Relaxed crystal structures

SnAs2 (P-3m1), relaxed in r2SCAN:
{"group": "P-3m1", "cell": {"a": 3.988, "c": 4.906}, "sites": [["Sn", "1a", 0, 0, 0], ["As", "2d", "1/3", "2/3", 0.3383]]}

GeAs2 (P-3m1), relaxed in r2SCAN:
{"group": "P-3m1", "cell": {"a": 3.807, "c": 4.668}, "sites": [["Ge", "1a", 0, 0, 0], ["As", "2d", "1/3", "2/3", 0.3241]]}

TiAs2 (P4/nmm), relaxed in r2SCAN:
{"group": "P4/nmm", "origin": 2, "cell": {"a": 3.632, "c": 7.75}, "sites": [["Ti", "2c", 0.25, 0.25, 0.265], ["As", "2a", 0.75, 0.25, 0], ["As", "2c", 0.25, 0.25, 0.6119]]}

SbAs2 (P-3m1), relaxed in r2SCAN:
{"group": "P-3m1", "cell": {"a": 3.952, "c": 11.379}, "sites": [["As", "2d", "1/3", "2/3", 0.0527], ["Sb", "2c", 0, 0, 0.2628], ["As", "2d", "2/3", "1/3", 0.3877]]}

SbAs2 (P-3m1), relaxed in r2SCAN:
{"group": "P-3m1", "cell": {"a": 3.959, "c": 11.166}, "sites": [["Sb", "2d", "1/3", "2/3", 0.0745], ["As", "2c", 0, 0, 0.2963], ["As", "2d", "2/3", "1/3", 0.4043]]}
